Relaxed structures from a DFT study of Mn at the Σ9 (114)[1-10] symmetric tilt grain boundary in bcc Mo

They can include metastable forms and reference structures, such as a clean host or a free molecule. Learned potentials proposed many of the starting structures, and made any amorphous part.

A slab (1 Mn and 143 Mo atoms, net moment 4.1 μB), relaxed in r2SCAN with the first 20 atoms held:
144
Lattice="8.9117 0 0 0 9.4523 0 0 0 38.85" pbc="T T F"
Mo 3.34 0.533 18.124
Mo 7.796 0.533 18.124
Mo 1.112 5.259 18.124
Mo 5.568 5.259 18.124
Mo 3.34 3.082 18.81
Mo 7.796 3.082 18.81
Mo 1.112 7.808 18.81
Mo 5.568 7.808 18.81
Mo 1.112 3.729 20.151
Mo 5.568 3.729 20.151
Mo 3.34 8.455 20.151
Mo 7.796 8.455 20.151
Mo 1.112 1.107 20.379
Mo 5.568 1.107 20.379
Mo 3.34 5.833 20.379
Mo 7.796 5.833 20.379
Mo 3.34 3.213 21.536
Mo 7.796 3.213 21.536
Mo 1.112 7.939 21.536
Mo 5.568 7.939 21.536
Mn 1.111 0.917 6.356
Mo 5.566 1.08 6.485
Mo 3.341 5.793 6.503
Mo 7.793 5.79 6.503
Mo 5.566 3.529 7.13
Mo 1.11 3.59 7.177
Mo 3.308 8.265 7.151
Mo 7.825 8.265 7.151
Mo 3.395 1.503 7.786
Mo 7.737 1.503 7.786
Mo 1.11 6.209 7.763
Mo 5.566 6.247 7.759
Mo 3.335 4.155 8.456
Mo 7.799 4.155 8.457
Mo 1.111 8.818 8.506
Mo 5.566 8.857 8.451
Mo 1.111 2.073 9.213
Mo 5.567 2.078 9.28
Mo 3.346 6.804 9.293
Mo 7.787 6.804 9.293
Mo 1.111 4.7 10.016
Mo 5.565 4.685 9.999
Mo 3.342 9.424 10.008
Mo 7.789 9.424 10.007
Mo 1.111 7.304 10.748
Mo 3.33 2.578 10.755
Mo 7.804 2.579 10.756
Mo 5.567 7.3 10.753
Mo 1.111 0.465 11.47
Mo 5.567 0.464 11.471
Mo 3.336 5.188 11.476
Mo 7.797 5.188 11.476
Mo 1.111 3.086 12.226
Mo 5.567 3.092 12.237
Mo 3.336 7.825 12.248
Mo 7.798 7.825 12.247
Mo 3.339 0.997 12.962
Mo 7.794 0.997 12.962
Mo 1.111 5.72 12.972
Mo 5.567 5.724 12.96
Mo 3.341 3.632 13.73
Mo 7.793 3.632 13.731
Mo 1.111 8.356 13.72
Mo 5.567 8.361 13.727
Mo 1.112 1.521 14.447
Mo 5.567 1.519 14.449
Mo 3.341 6.246 14.448
Mo 7.794 6.246 14.448
Mo 1.112 4.143 15.196
Mo 5.568 4.143 15.198
Mo 3.339 8.871 15.206
Mo 7.797 8.87 15.206
Mo 3.34 2.024 15.925
Mo 7.797 2.024 15.925
Mo 1.112 6.748 15.932
Mo 5.568 6.746 15.928
Mo 3.34 4.678 16.707
Mo 7.798 4.678 16.707
Mo 1.113 9.405 16.701
Mo 5.569 9.405 16.703
Mo 1.113 2.557 17.426
Mo 5.569 2.558 17.424
Mo 3.34 7.284 17.423
Mo 7.798 7.285 17.423
Mo 3.34 0.647 22.167
Mo 7.796 0.647 22.167
Mo 1.112 5.373 22.167
Mo 5.568 5.373 22.167
Mo 1.113 2.684 22.932
Mo 5.569 2.684 22.932
Mo 3.341 7.41 22.931
Mo 7.797 7.41 22.931
Mo 1.112 0.084 23.63
Mo 5.568 0.084 23.63
Mo 3.34 4.81 23.63
Mo 7.796 4.81 23.63
Mo 3.339 2.155 24.424
Mo 7.795 2.155 24.424
Mo 1.111 6.881 24.424
Mo 5.567 6.881 24.424
Mo 1.111 4.278 25.135
Mo 5.567 4.278 25.135
Mo 3.339 9.004 25.135
Mo 7.795 9.004 25.135
Mo 1.111 1.646 25.885
Mo 5.567 1.646 25.885
Mo 3.339 6.373 25.885
Mo 7.795 6.372 25.885
Mo 3.339 3.756 26.596
Mo 7.795 3.756 26.596
Mo 1.111 8.482 26.596
Mo 5.567 8.482 26.596
Mo 3.338 1.113 27.388
Mo 7.794 1.113 27.388
Mo 1.11 5.84 27.388
Mo 5.566 5.84 27.388
Mo 1.11 3.23 28.105
Mo 5.566 3.23 28.105
Mo 3.338 7.956 28.105
Mo 7.794 7.956 28.105
Mo 1.109 0.617 28.848
Mo 5.565 0.617 28.848
Mo 3.337 5.343 28.848
Mo 7.793 5.343 28.848
Mo 3.338 2.736 29.562
Mo 7.794 2.736 29.562
Mo 1.11 7.462 29.562
Mo 5.566 7.462 29.562
Mo 3.338 0.07 30.402
Mo 7.794 0.07 30.402
Mo 1.11 4.796 30.402
Mo 5.566 4.796 30.402
Mo 1.11 2.155 31.094
Mo 5.566 2.155 31.094
Mo 3.338 6.881 31.094
Mo 7.794 6.881 31.094
Mo 3.337 4.173 31.713
Mo 7.793 4.173 31.713
Mo 1.109 8.899 31.713
Mo 5.565 8.899 31.713
Mo 3.338 1.714 32.356
Mo 7.794 1.714 32.356
Mo 1.11 6.44 32.356
Mo 5.566 6.441 32.356

A slab (1 Mn and 144 Mo atoms, net moment 3.8 μB), relaxed in r2SCAN with the first 20 atoms held:
145
Lattice="8.9117 0 0 0 9.4523 0 0 0 38.85" pbc="T T F"
Mo 3.34 0.533 18.124
Mo 7.796 0.533 18.124
Mo 1.112 5.259 18.124
Mo 5.568 5.259 18.124
Mo 3.34 3.082 18.81
Mo 7.796 3.082 18.81
Mo 1.112 7.808 18.81
Mo 5.568 7.808 18.81
Mo 1.112 3.729 20.151
Mo 5.568 3.729 20.151
Mo 3.34 8.455 20.151
Mo 7.796 8.455 20.151
Mo 1.112 1.107 20.379
Mo 5.568 1.107 20.379
Mo 3.34 5.833 20.379
Mo 7.796 5.833 20.379
Mo 3.34 3.213 21.536
Mo 7.796 3.213 21.536
Mo 1.112 7.939 21.536
Mo 5.568 7.939 21.536
Mn 3.34 3.024 5.587
Mo 1.124 1.124 6.479
Mo 5.555 1.124 6.478
Mo 3.339 5.696 6.486
Mo 7.795 5.698 6.496
Mo 1.105 3.548 7.091
Mo 5.573 3.548 7.089
Mo 7.794 8.24 7.142
Mo 3.338 8.234 7.158
Mo 7.795 1.503 7.745
Mo 3.339 1.471 7.78
Mo 1.103 6.209 7.764
Mo 5.573 6.209 7.764
Mo 3.339 4.144 8.464
Mo 7.795 4.144 8.481
Mo 1.101 8.848 8.451
Mo 5.578 8.848 8.452
Mo 1.107 2.07 9.295
Mo 5.572 2.07 9.294
Mo 3.339 6.804 9.267
Mo 7.795 6.797 9.275
Mo 1.107 4.679 10.005
Mo 5.57 4.679 10.005
Mo 3.339 9.405 10.015
Mo 7.794 9.404 9.997
Mo 7.795 2.564 10.746
Mo 1.109 7.299 10.743
Mo 5.569 7.299 10.743
Mo 3.339 2.565 10.752
Mo 1.11 0.453 11.467
Mo 5.569 0.453 11.468
Mo 3.339 5.18 11.476
Mo 7.795 5.182 11.482
Mo 3.34 7.814 12.241
Mo 7.795 7.815 12.243
Mo 1.113 3.087 12.251
Mo 5.566 3.087 12.251
Mo 3.339 0.992 12.962
Mo 7.795 0.99 12.958
Mo 1.111 5.713 12.962
Mo 5.567 5.713 12.962
Mo 3.34 3.627 13.727
Mo 7.795 3.626 13.726
Mo 1.113 8.353 13.723
Mo 5.567 8.353 13.723
Mo 1.112 1.515 14.445
Mo 5.567 1.515 14.445
Mo 3.34 6.242 14.45
Mo 7.796 6.243 14.451
Mo 1.112 4.142 15.204
Mo 5.569 4.142 15.204
Mo 3.341 8.864 15.205
Mo 7.796 8.865 15.204
Mo 3.341 2.018 15.927
Mo 7.796 2.018 15.926
Mo 1.112 6.746 15.926
Mo 5.569 6.745 15.926
Mo 3.341 4.676 16.701
Mo 7.797 4.676 16.703
Mo 1.113 9.401 16.704
Mo 5.569 9.401 16.704
Mo 1.113 2.556 17.424
Mo 5.569 2.556 17.424
Mo 3.341 7.282 17.425
Mo 7.797 7.282 17.426
Mo 3.34 0.647 22.167
Mo 7.796 0.647 22.167
Mo 1.112 5.373 22.167
Mo 5.568 5.374 22.167
Mo 1.113 2.684 22.931
Mo 5.569 2.684 22.931
Mo 3.341 7.41 22.932
Mo 7.797 7.41 22.932
Mo 1.113 0.084 23.63
Mo 5.569 0.084 23.63
Mo 3.341 4.81 23.63
Mo 7.796 4.81 23.63
Mo 3.339 2.155 24.423
Mo 7.795 2.155 24.423
Mo 1.111 6.881 24.423
Mo 5.567 6.881 24.424
Mo 1.111 4.278 25.135
Mo 5.567 4.278 25.135
Mo 3.339 9.004 25.135
Mo 7.795 9.004 25.135
Mo 1.111 1.647 25.885
Mo 5.567 1.647 25.885
Mo 3.339 6.373 25.885
Mo 7.795 6.373 25.885
Mo 3.339 3.756 26.596
Mo 7.795 3.756 26.596
Mo 1.111 8.483 26.596
Mo 5.567 8.483 26.596
Mo 3.339 1.114 27.388
Mo 7.795 1.114 27.388
Mo 1.111 5.84 27.388
Mo 5.567 5.84 27.388
Mo 1.111 3.23 28.105
Mo 5.566 3.23 28.105
Mo 3.338 7.956 28.105
Mo 7.794 7.956 28.105
Mo 1.11 0.618 28.847
Mo 5.566 0.618 28.847
Mo 3.338 5.344 28.847
Mo 7.793 5.344 28.848
Mo 3.339 2.736 29.562
Mo 7.795 2.736 29.562
Mo 1.111 7.462 29.562
Mo 5.567 7.462 29.562
Mo 3.339 0.07 30.402
Mo 7.795 0.07 30.402
Mo 1.111 4.796 30.402
Mo 5.567 4.796 30.402
Mo 1.111 2.155 31.094
Mo 5.566 2.156 31.094
Mo 3.338 6.882 31.094
Mo 7.794 6.882 31.094
Mo 3.337 4.173 31.713
Mo 7.793 4.173 31.713
Mo 1.11 8.899 31.713
Mo 5.565 8.899 31.713
Mo 3.339 1.715 32.356
Mo 7.795 1.715 32.356
Mo 1.11 6.441 32.356
Mo 5.566 6.441 32.356

A slab (1 Mn and 143 Mo atoms, net moment 4.1 μB), relaxed in r2SCAN with the first 20 atoms held:
144
Lattice="8.9117 0 0 0 9.4523 0 0 0 38.85" pbc="T T F"
Mo 3.34 0.533 18.124
Mo 7.796 0.533 18.124
Mo 1.112 5.259 18.124
Mo 5.568 5.259 18.124
Mo 3.34 3.082 18.81
Mo 7.796 3.082 18.81
Mo 1.112 7.808 18.81
Mo 5.568 7.808 18.81
Mo 1.112 3.729 20.151
Mo 5.568 3.729 20.151
Mo 3.34 8.455 20.151
Mo 7.796 8.455 20.151
Mo 1.112 1.107 20.379
Mo 5.568 1.107 20.379
Mo 3.34 5.833 20.379
Mo 7.796 5.833 20.379
Mo 3.34 3.213 21.536
Mo 7.796 3.213 21.536
Mo 1.112 7.939 21.536
Mo 5.568 7.939 21.536
Mo 1.112 1.048 6.497
Mo 5.567 1.048 6.497
Mo 3.34 5.774 6.497
Mo 7.795 5.774 6.497
Mo 1.11 3.507 7.136
Mo 5.566 3.507 7.136
Mo 3.338 8.233 7.136
Mo 7.794 8.233 7.136
Mo 3.338 1.494 7.759
Mo 7.794 1.494 7.759
Mo 1.11 6.22 7.759
Mo 5.566 6.22 7.759
Mo 3.339 4.135 8.454
Mo 7.795 4.135 8.454
Mo 1.111 8.861 8.454
Mo 5.567 8.861 8.454
Mo 1.111 2.074 9.287
Mo 5.567 2.074 9.287
Mo 3.339 6.8 9.287
Mo 7.795 6.8 9.287
Mo 1.11 4.681 10.005
Mo 5.566 4.681 10.005
Mo 3.338 9.407 10.005
Mo 7.794 9.408 10.005
Mo 3.339 2.568 10.75
Mo 7.795 2.568 10.749
Mo 1.111 7.295 10.75
Mo 5.567 7.295 10.75
Mo 1.111 0.454 11.473
Mo 5.567 0.454 11.473
Mo 3.339 5.18 11.474
Mo 7.795 5.18 11.474
Mo 1.111 3.088 12.248
Mo 5.567 3.088 12.248
Mo 3.339 7.814 12.248
Mo 7.795 7.814 12.248
Mo 3.339 0.989 12.961
Mo 7.795 0.989 12.961
Mo 1.111 5.715 12.961
Mo 5.567 5.715 12.961
Mo 3.339 3.627 13.724
Mo 7.795 3.627 13.724
Mo 1.111 8.353 13.724
Mo 5.567 8.353 13.724
Mo 1.111 1.516 14.448
Mo 5.568 1.515 14.448
Mo 3.34 6.242 14.448
Mo 7.795 6.242 14.448
Mo 1.112 4.14 15.204
Mo 5.568 4.14 15.204
Mo 3.34 8.866 15.204
Mo 7.796 8.866 15.204
Mo 3.341 2.018 15.926
Mo 7.796 2.018 15.926
Mo 1.113 6.744 15.926
Mo 5.569 6.744 15.926
Mo 3.341 4.675 16.703
Mo 7.797 4.675 16.703
Mo 1.113 9.401 16.703
Mo 5.569 9.401 16.703
Mo 1.113 2.556 17.424
Mo 5.569 2.556 17.424
Mo 3.341 7.282 17.425
Mo 7.797 7.282 17.425
Mo 3.34 0.647 22.167
Mo 7.796 0.65 22.161
Mo 1.113 5.374 22.166
Mo 5.567 5.374 22.167
Mo 1.113 2.684 22.931
Mo 5.569 2.684 22.931
Mo 3.341 7.409 22.936
Mo 7.796 7.411 22.939
Mo 1.113 0.087 23.626
Mo 5.567 0.087 23.627
Mo 3.34 4.808 23.632
Mo 7.796 4.81 23.628
Mo 3.339 2.156 24.422
Mo 7.795 2.157 24.428
Mo 1.112 6.881 24.42
Mo 5.566 6.881 24.419
Mo 1.109 4.281 25.134
Mo 5.569 4.281 25.134
Mo 3.339 9.007 25.134
Mo 7.795 9.004 25.124
Mo 1.111 1.652 25.886
Mo 5.567 1.652 25.886
Mo 3.338 6.373 25.896
Mo 7.794 6.37 25.901
Mo 3.339 3.758 26.61
Mo 7.794 3.759 26.596
Mo 1.109 8.486 26.589
Mo 5.568 8.486 26.589
Mo 3.338 1.116 27.381
Mo 7.794 1.122 27.387
Mo 1.108 5.838 27.384
Mo 5.568 5.838 27.384
Mo 1.109 3.234 28.105
Mo 5.566 3.235 28.105
Mo 7.794 7.946 28.083
Mo 3.337 7.954 28.107
Mo 1.118 0.622 28.847
Mo 5.556 0.622 28.846
Mo 3.337 5.341 28.86
Mo 7.792 5.317 28.89
Mo 1.111 7.455 29.55
Mo 5.563 7.455 29.549
Mo 3.337 2.73 29.581
Mo 7.793 2.734 29.574
Mo 7.793 0.042 30.335
Mo 3.337 0.081 30.394
Mo 1.133 4.823 30.383
Mo 5.54 4.823 30.384
Mo 1.053 2.149 31.091
Mo 5.62 2.148 31.091
Mo 3.337 6.896 31.108
Mo 7.793 6.903 31.082
Mo 3.337 4.13 31.701
Mo 1.106 8.933 31.72
Mo 5.566 8.933 31.718
Mn 7.792 4.194 31.907
Mo 7.793 1.365 32.342
Mo 3.338 1.684 32.345
Mo 1.099 6.448 32.339
Mo 5.575 6.448 32.339
